Relaxed point defects in TiTa2 (P42/mnm)

Each is one defect in a periodic cell, named by the atoms that it adds and removes. Nearby atoms may have rearranged, and its site needn't be the most stable one. Unless it was free, the lattice is the bulk crystal's, which may come from another functional.

One interstitial O atom (OTa40Ti20), relaxed in r2SCAN with the lattice free:
61
Lattice="-0.0061 0.1001 -10.452 -10.1196 -0.0724 5.2194 0.0253 10.0775 5.1309" pbc="T T T"
Ti -0.039 0.14 -10.371
O -0.411 1.924 -9.194
Ta -0.366 3.803 -7.902
Ta -3.758 0.387 -7.733
Ta -1.068 0.95 -7.552
Ta -3.214 3.287 -6.6
Ta -1.278 5.466 -5.364
Ta -5.439 1.329 -5.291
Ti -0.687 2.667 -5.31
Ti -2.652 0.729 -5.074
Ta -3.248 3.307 -3.995
Ta -1.808 8.346 -3.95
Ta -8.331 1.871 -3.941
Ta -0.314 3.808 -2.848
Ti -5.731 2.424 -2.686
Ti -7.699 4.362 -2.736
Ti -5.049 5.07 -2.742
Ti -2.399 5.749 -2.714
Ti -4.365 7.704 -2.716
Ta -3.756 0.35 -2.489
Ta -1.035 1.081 -2.521
Ta -3.232 3.245 -1.376
Ta -6.883 6.893 -1.369
Ta -8.249 1.789 -1.314
Ta -1.804 8.286 -1.331
Ti -0.632 2.819 -0.343
Ta -5.398 1.291 -0.075
Ta -6.11 4.001 -0.118
Ta -8.815 4.689 -0.15
Ta -1.254 5.494 -0.103
Ta -3.992 6.124 -0.11
Ta -4.701 8.822 -0.093
Ti -9.422 7.487 -0.025
Ti -7.498 9.45 0.011
Ti -2.638 0.768 0.098
Ti -10.081 -0.022 0.171
Ta -3.342 3.368 1.189
Ta -6.859 6.869 1.231
Ta -8.239 1.836 1.28
Ta -1.776 8.306 1.288
Ti -5.711 2.376 2.532
Ti -7.667 4.345 2.489
Ti -5.05 5.044 2.503
Ti -2.377 5.72 2.505
Ti -4.335 7.666 2.52
Ta -9.742 6.319 2.565
Ta -6.326 9.734 2.607
Ta -9.029 8.973 2.659
Ta -8.266 1.753 3.861
Ta -6.845 6.851 3.859
Ta -1.782 8.307 3.875
Ta -6.091 3.941 5.101
Ta -8.769 4.696 5.102
Ta -3.97 6.064 5.117
Ta -4.629 8.79 5.136
Ti -9.379 7.43 5.208
Ti -7.411 9.367 5.231
Ta -6.835 6.776 6.458
Ta -9.732 6.255 7.793
Ta -9.025 8.963 7.899
Ta -6.32 9.675 7.85

One Ta vacancy (Ta39Ti20, net moment 0.8 μB), relaxed in r2SCAN:
59
Lattice="0 0 10.3464 0 -10.1388 -5.1732 10.1388 0 5.1732" pbc="T T T"
Ti 0.1 -10.039 -4.855
Ta 1.669 -8.469 -1.539
Ta 3.966 -6.173 -0.207
Ta 4.718 -8.836 -0.145
Ta 1.303 -5.421 -0.145
Ti 7.555 -9.419 0.084
Ti 0.72 -2.584 0.084
Ti 0.015 -10.124 0.15
Ta 6.874 -6.881 1.242
Ta 3.258 -3.265 1.242
Ta 1.8 -8.339 1.32
Ti 5.062 -5.077 2.425
Ti 4.34 -7.73 2.454
Ti 2.409 -5.799 2.454
Ti 7.7 -4.363 2.507
Ti 5.776 -2.439 2.507
Ta 6.338 -9.792 2.642
Ta 0.347 -3.801 2.642
Ta 9.647 -6.343 2.7
Ta 3.796 -0.492 2.7
Ta 8.975 -9.121 2.789
Ta 1.018 -1.164 2.789
Ta 6.904 -6.882 3.859
Ta 3.256 -3.234 3.859
Ta 8.372 -1.767 3.913
Ta 1.967 -8.172 4.097
Ta 4.853 -8.796 5.036
Ta 4.083 -6.056 4.953
Ta 1.343 -5.285 5.036
Ta 8.862 -4.683 5.103
Ta 6.136 -4.002 5.06
Ta 5.456 -1.277 5.103
Ti 7.53 -9.445 5.275
Ti 9.502 -7.491 5.271
Ti 0.694 -2.609 5.275
Ti 2.648 -0.637 5.271
Ta 6.89 -6.905 6.449
Ta 3.234 -3.249 6.449
Ta 8.322 -1.817 6.502
Ti 4.239 -7.82 7.534
Ti 2.319 -5.9 7.534
Ti 5 -5.139 7.616
Ti 7.68 -4.417 7.682
Ti 5.722 -2.458 7.682
Ta 6.379 -9.768 7.838
Ta 0.371 -3.759 7.838
Ta 9.777 -6.377 7.88
Ta 3.762 -0.362 7.88
Ta 9.139 -9.057 7.959
Ta 1.082 -1 7.959
Ta 6.887 -6.931 9.026
Ta 3.208 -3.252 9.026
Ta 8.277 -1.862 9.089
Ta 6.099 -4.039 10.203
Ta 8.834 -4.717 10.279
Ta 5.422 -1.305 10.279
Ti 9.554 -7.45 10.526
Ti 2.689 -0.585 10.526
Ta 8.33 -1.809 11.69

Cu in place of one Ti atom (CuTa40Ti19), relaxed in r2SCAN:
60
Lattice="0 0 10.3464 0 -10.1388 -5.1732 10.1388 0 5.1732" pbc="T T T"
Ta 1.823 -8.315 -1.304
Ti 7.546 -9.45 0
Ta 4.741 -8.849 0
Ta 4.01 -6.129 0
Ta 1.29 -5.398 0
Ti 0.689 -2.593 0
Cu 0 0 0
Ta 1.823 -8.315 1.304
Ta 6.909 -6.909 1.287
Ta 3.23 -3.23 1.287
Ta 6.376 -9.789 2.57
Ta 9.09 -9.09 2.575
Ti 4.381 -7.71 2.58
Ta 9.789 -6.376 2.57
Ti 2.429 -5.758 2.58
Ti 5.069 -5.069 2.595
Ti 7.71 -4.381 2.58
Ta 0.35 -3.763 2.57
Ti 5.758 -2.429 2.58
Ta 1.049 -1.049 2.575
Ta 3.763 -0.35 2.57
Ta 1.801 -8.338 3.87
Ta 6.884 -6.884 3.888
Ta 3.255 -3.255 3.888
Ta 8.338 -1.801 3.87
Ti 7.482 -9.443 5.173
Ta 4.668 -8.852 5.173
Ti 9.443 -7.482 5.173
Ta 3.991 -6.148 5.173
Ta 1.287 -5.471 5.173
Ta 8.852 -4.668 5.173
Ta 6.148 -3.991 5.173
Ti 0.696 -2.656 5.173
Ta 5.471 -1.287 5.173
Ti 2.656 -0.696 5.173
Ti 0 0 5.173
Ta 1.801 -8.338 6.476
Ta 6.884 -6.884 6.459
Ta 3.255 -3.255 6.459
Ta 8.338 -1.801 6.476
Ta 6.376 -9.789 7.776
Ta 9.09 -9.09 7.772
Ti 4.381 -7.71 7.767
Ta 9.789 -6.376 7.776
Ti 2.429 -5.758 7.767
Ti 5.069 -5.069 7.752
Ti 7.71 -4.381 7.767
Ta 0.35 -3.763 7.776
Ti 5.758 -2.429 7.767
Ta 1.049 -1.049 7.772
Ta 3.763 -0.35 7.776
Ta 8.315 -1.823 9.042
Ta 6.909 -6.909 9.06
Ta 3.23 -3.23 9.06
Ti 9.45 -7.546 10.346
Ta 8.849 -4.741 10.346
Ta 6.129 -4.01 10.346
Ta 5.398 -1.29 10.346
Ti 2.593 -0.689 10.346
Ta 8.315 -1.823 11.65

Cu in place of one Ta atom (CuTa39Ti20), relaxed in r2SCAN:
60
Lattice="0 0 10.3464 0 -10.1388 -5.1732 10.1388 0 5.1732" pbc="T T T"
Ti 0.036 -10.104 -5.029
Ta 1.827 -8.314 -1.316
Ta 4.003 -6.138 -0.153
Ta 4.724 -8.835 -0.089
Ta 1.305 -5.416 -0.089
Ti 0.015 -10.126 0.123
Ti 7.527 -9.433 0.079
Ti 0.708 -2.613 0.079
Ta 1.822 -8.319 1.315
Ta 6.9 -6.879 1.259
Ta 3.262 -3.24 1.259
Ti 4.367 -7.715 2.492
Ti 2.426 -5.774 2.493
Ti 5.072 -5.069 2.466
Ti 7.719 -4.375 2.509
Ti 5.765 -2.422 2.509
Ta 6.355 -9.777 2.658
Ta 9.75 -6.37 2.682
Ta 0.364 -3.785 2.659
Ta 3.771 -0.391 2.682
Ta 9.045 -9.106 2.753
Ta 1.035 -1.096 2.753
Ta 1.816 -8.324 3.899
Ta 6.903 -6.899 3.866
Ta 3.241 -3.238 3.866
Ta 8.35 -1.791 3.898
Ta 4.062 -6.079 5.016
Ta 4.754 -8.808 5.068
Ta 1.332 -5.387 5.069
Ta 8.853 -4.703 5.105
Ta 6.139 -4.002 5.062
Ta 5.438 -1.287 5.105
Ti 7.508 -9.446 5.26
Ti 9.471 -7.49 5.253
Ti 0.695 -2.633 5.26
Ti 2.65 -0.67 5.253
Ta 6.881 -6.889 6.449
Ta 3.252 -3.259 6.45
Cu 1.836 -8.304 6.468
Ta 8.325 -1.816 6.495
Ti 5.052 -5.089 7.645
Ti 4.325 -7.731 7.659
Ti 2.41 -5.816 7.659
Ti 7.708 -4.391 7.691
Ti 5.75 -2.433 7.69
Ta 6.351 -9.771 7.828
Ta 9.779 -6.376 7.842
Ta 0.369 -3.79 7.829
Ta 3.765 -0.362 7.842
Ta 9.09 -9.082 7.919
Ta 1.059 -1.051 7.919
Ta 6.904 -6.916 9.04
Ta 3.224 -3.236 9.04
Ta 8.307 -1.833 9.074
Ta 6.134 -4.007 10.238
Ta 8.863 -4.729 10.279
Ta 5.411 -1.278 10.278
Ti 9.518 -7.504 10.443
Ti 2.637 -0.622 10.442
Ta 8.318 -1.822 11.669
